Relaxed crystal structures

Cr5B2As (I4/mcm), relaxed in r2SCAN:
{"group": "I4/mcm", "cell": {"a": 5.73, "c": 10.673}, "sites": [["Cr", "4c", 0, 0, 0], ["Cr", "16l", 0.1687, 0.6687, 0.1321], ["As", "4a", 0, 0, 0.25], ["B", "8h", 0.3833, 0.8833, 0]]}

Mn5BeB2 (I4/mcm), relaxed in r2SCAN:
{"group": "I4/mcm", "cell": {"a": 5.503, "c": 10.243}, "sites": [["Mn", "4c", 0, 0, 0], ["Mn", "16l", 0.1727, 0.6727, 0.139], ["Be", "4a", 0, 0, 0.25], ["B", "8h", 0.3816, 0.8816, 0]]}

Fe5SiB2 (I4/mcm), relaxed in PBEsol:
{"group": "I4/mcm", "cell": {"a": 5.44, "c": 10.097}, "sites": [["Fe", "4c", 0, 0, 0], ["Fe", "16l", 0.1668, 0.6668, 0.1367], ["Si", "4a", 0, 0, 0.25], ["B", "8h", 0.378, 0.878, 0]]}
